Relaxed structures from a DFT study of rock-salt MgO with 1 Be for Mg in 16 formula units; (001) film at +2% biaxial strain

They can include metastable forms, forms that only their symmetry keeps from distorting, and reference structures, such as a clean host or a free molecule. Many lattices were held, and may come from another functional. Learned potentials proposed many of the starting structures, and made any amorphous part.

A crystal, started in the rock salt structure (BeMg15O16), relaxed in PBEsol while clamped as a (001) film:
{"group": "Cm", "cell": {"a": 8.291, "b": 12.086, "c": 7.327, "beta": 124.13}, "sites": [["Be", "2a", 0.326, 0.5, 0.0864], ["Mg", "2a", 0.0007, 0, 0.5122], ["Mg", "2a", 0.0017, 0.5, 0.5131], ["Mg", "2a", 0.2445, 0, 0.0023], ["Mg", "4b", 0.1164, 0.3784, 0.2442], ["Mg", "4b", 0.127, 0.1282, 0.2548], ["Mg", "4b", 0.2412, 0.2523, 0.9918], ["Mg", "4b", 0.3639, 0.3744, 0.7494], ["Mg", "4b", 0.379, 0.1217, 0.7573], ["Mg", "4b", 0.4955, 0.2499, 0.5002], ["O", "2a", 0.2454, 0.5, 0.5016], ["O", "2a", 0.2468, 0, 0.5022], ["O", "2a", 0.4808, 0.5, 0.0089], ["O", "2a", 0.4911, 0, 0.0017], ["O", "4b", 0.1147, 0.3688, 0.739], ["O", "4b", 0.1168, 0.1236, 0.7491], ["O", "4b", 0.2418, 0.2511, 0.4929], ["O", "4b", 0.3667, 0.1267, 0.2455], ["O", "4b", 0.3672, 0.3866, 0.2369], ["O", "4b", 0.4953, 0.2496, 0.9997]]}

A crystal, started in the rock salt structure (BeMg15O16), relaxed in r2SCAN+rVV10 while clamped as a (001) film:
{"group": "Cm", "cell": {"a": 8.252, "b": 12.021, "c": 7.289, "beta": 124.13}, "sites": [["Be", "2a", 0.3287, 0.5, 0.0885], ["Mg", "2a", 0.0008, 0, 0.5126], ["Mg", "2a", 0.0015, 0.5, 0.5129], ["Mg", "2a", 0.2442, 0, 0.0023], ["Mg", "4b", 0.1161, 0.3784, 0.244], ["Mg", "4b", 0.1273, 0.1284, 0.255], ["Mg", "4b", 0.241, 0.2523, 0.9915], ["Mg", "4b", 0.3637, 0.3743, 0.749], ["Mg", "4b", 0.3788, 0.1217, 0.7572], ["Mg", "4b", 0.4954, 0.25, 0.5], ["O", "2a", 0.2453, 0.5, 0.5014], ["O", "2a", 0.2466, 0, 0.502], ["O", "2a", 0.4816, 0.5, 0.0092], ["O", "2a", 0.49, 0, 0.0015], ["O", "4b", 0.1145, 0.3687, 0.7386], ["O", "4b", 0.1166, 0.1236, 0.7491], ["O", "4b", 0.2418, 0.2511, 0.493], ["O", "4b", 0.3667, 0.1268, 0.2456], ["O", "4b", 0.3677, 0.3864, 0.2375], ["O", "4b", 0.4952, 0.2496, 0.9997]]}

A crystal, started in the rock salt structure (BeMg15O16), relaxed in LDA while clamped as a (001) film:
{"group": "Cm", "cell": {"a": 8.196, "b": 11.944, "c": 7.241, "beta": 124.17}, "sites": [["Be", "2a", 0.3214, 0.5, 0.0825], ["Mg", "2a", 0.0004, 0, 0.5112], ["Mg", "2a", 0.0015, 0.5, 0.5126], ["Mg", "2a", 0.2447, 0, 0.0022], ["Mg", "4b", 0.1169, 0.3781, 0.2447], ["Mg", "4b", 0.1263, 0.1278, 0.2544], ["Mg", "4b", 0.2416, 0.2523, 0.9924], ["Mg", "4b", 0.3644, 0.3745, 0.7498], ["Mg", "4b", 0.3786, 0.1219, 0.7569], ["Mg", "4b", 0.4955, 0.25, 0.5], ["O", "2a", 0.2457, 0.5, 0.5015], ["O", "2a", 0.2464, 0, 0.5018], ["O", "2a", 0.4805, 0.5, 0.0083], ["O", "2a", 0.4927, 0, 0.0019], ["O", "4b", 0.1152, 0.3692, 0.7398], ["O", "4b", 0.1173, 0.1236, 0.7494], ["O", "4b", 0.2422, 0.251, 0.4936], ["O", "4b", 0.367, 0.1265, 0.2458], ["O", "4b", 0.367, 0.3862, 0.2372], ["O", "4b", 0.4955, 0.2497, 0.0001]]}
